Relaxed point defects in Zr2GaN (P63/mmc)

Each is one defect in a periodic cell, named by the atoms that it adds and removes. Nearby atoms may have rearranged, and its site needn't be the most stable one. Unless it was free, the lattice is the bulk crystal's, which may come from another functional.

Cl in place of one N atom (ClGa18N17Zr36), relaxed in PBEsol:
72
Lattice="-9.6999 0 0 4.85 -8.4004 0 0 0 13.9142" pbc="T T T"
N -3.223 -5.583 0
N 3.223 -5.583 0
N -4.85 -2.8 0.01
N -1.627 -2.818 0
N 1.627 -2.818 0
N -6.446 0 0
N -3.254 0 0
Cl 0 0 0
Zr 0 -7.462 1.263
Zr -3.114 -7.398 1.336
Zr 3.114 -7.398 1.336
Zr -4.85 -4.663 1.259
Zr -1.613 -4.669 1.263
Zr 1.613 -4.669 1.263
Zr 0 -2.005 1.336
Zr -6.463 -1.869 1.259
Zr -3.237 -1.869 1.259
Ga -4.85 -6.513 3.492
Ga -1.557 -6.499 3.514
Ga 1.557 -6.499 3.514
Ga 0 -3.802 3.514
Ga -6.466 -3.733 3.485
Ga -3.234 -3.733 3.485
Ga -8.065 -0.944 3.492
Ga -4.85 -0.934 3.485
Ga -1.635 -0.944 3.492
Zr -3.235 -7.468 5.698
Zr 0 -7.469 5.716
Zr 3.235 -7.468 5.698
Zr -4.85 -4.667 5.709
Zr -1.618 -4.666 5.716
Zr 1.618 -4.666 5.716
Zr -6.466 -1.867 5.709
Zr -3.234 -1.867 5.709
Zr 0 -1.865 5.698
N -3.237 -5.606 6.957
N 0 -5.6 6.959
N 3.237 -5.606 6.957
N -4.85 -2.8 6.955
N -1.613 -2.794 6.957
N 1.613 -2.794 6.957
N -6.473 0 6.957
N -3.227 0 6.957
N 0 0 6.957
Zr -4.85 -6.535 8.216
Zr -1.616 -6.533 8.205
Zr 1.616 -6.533 8.205
Zr -6.468 -3.734 8.199
Zr -3.232 -3.734 8.199
Zr 0 -3.734 8.205
Zr -8.084 -0.933 8.216
Zr -4.85 -0.932 8.199
Zr -1.615 -0.933 8.216
Ga -3.215 -7.457 10.422
Ga 0 -7.466 10.43
Ga 3.215 -7.457 10.422
Ga -1.616 -4.667 10.43
Ga 1.616 -4.667 10.43
Ga -4.85 -4.598 10.4
Ga -6.407 -1.901 10.4
Ga -3.293 -1.901 10.4
Ga 0 -1.888 10.422
Zr -4.85 -6.396 12.578
Zr -7.964 -1.002 12.578
Zr -1.736 -1.002 12.578
Zr -1.613 -6.532 12.655
Zr 1.613 -6.532 12.655
Zr -6.463 -3.731 12.651
Zr -3.237 -3.731 12.651
Zr 0 -3.737 12.655
Zr -4.85 -0.938 12.651
N 0 -5.6 13.904
